Relaxed crystal structures

OsGa2 (Fddd), relaxed in HSE06:
{"group": "Fddd", "origin": 1, "cell": {"a": 8.239, "b": 4.718, "c": 8.707}, "sites": [["Os", "8a", 0, 0, 0], ["Ga", "16e", 0.3323, 0, 0]]}

RuGa2 (Fddd), relaxed in HSE06:
{"group": "Fddd", "origin": 1, "cell": {"a": 8.167, "b": 4.724, "c": 8.674}, "sites": [["Ru", "8a", 0, 0, 0], ["Ga", "16e", 0.3299, 0, 0]]}

InGaTeSe (P-6m2), relaxed in HSE06:
{"group": "P-6m2", "cell": {"a": 4.069, "c": 18.357}, "sites": [["In", "2g", 0, 0, 0.0763], ["Se", "2h", "1/3", "2/3", 0.1437], ["Ga", "2h", "1/3", "2/3", 0.4332], ["Te", "2i", "2/3", "1/3", 0.3645]]}

InGaAs2 (F-43m), relaxed in HSE06:
{"group": "F-43m", "cell": {"a": 11.806}, "sites": [["Ga", "16e", 0.1254, 0.1254, 0.1254], ["In", "16e", 0.6256, 0.6256, 0.6256], ["As", "4a", 0, 0, 0], ["As", "4b", 0.5, 0.5, 0.5], ["As", "24g", 0.0095, 0.25, 0.25]]}

Ga2ZrSe4 (P3m1), relaxed in HSEsol:
{"group": "P3m1", "cell": {"a": 3.747, "c": 14.698}, "sites": [["Zr", "1a", 0, 0, 0], ["Se", "1b", "1/3", "2/3", 0.1063], ["Se", "1c", "2/3", "1/3", 0.8936], ["Se", "1a", 0, 0, 0.3391], ["Se", "1a", 0, 0, 0.6605], ["Ga", "1b", "1/3", "2/3", 0.4171], ["Ga", "1b", "1/3", "2/3", 0.5826]]}

Ga2TiS4 (P3m1), relaxed in HSE06:
{"group": "P3m1", "cell": {"a": 3.518, "c": 15.52}, "sites": [["Ti", "1a", 0, 0, 0], ["S", "1b", "1/3", "2/3", 0.0871], ["S", "1c", "2/3", "1/3", 0.9129], ["S", "1a", 0, 0, 0.3481], ["S", "1a", 0, 0, 0.6488], ["Ga", "1b", "1/3", "2/3", 0.4192], ["Ga", "1b", "1/3", "2/3", 0.5777]]}

Ga2ZrSe4 (R3m), relaxed in HSE06:
{"group": "R3m", "cell": {"a": 3.785, "c": 47.289}, "sites": [["Zr", "3a", 0, 0, 0], ["Se", "3a", 0, 0, 0.3664], ["Se", "3a", 0, 0, 0.6336], ["Se", "3a", 0, 0, 0.1178], ["Se", "3a", 0, 0, 0.2184], ["Ga", "3a", 0, 0, 0.4755], ["Ga", "3a", 0, 0, 0.5274]]}

Ga2ZrSe4 (P-6m2), relaxed in HSE06:
{"group": "P-6m2", "cell": {"a": 3.809, "c": 14.953}, "sites": [["Zr", "1a", 0, 0, 0], ["Se", "2h", "1/3", "2/3", 0.1072], ["Ga", "2h", "1/3", "2/3", 0.2655], ["Se", "2i", "2/3", "1/3", 0.3386]]}
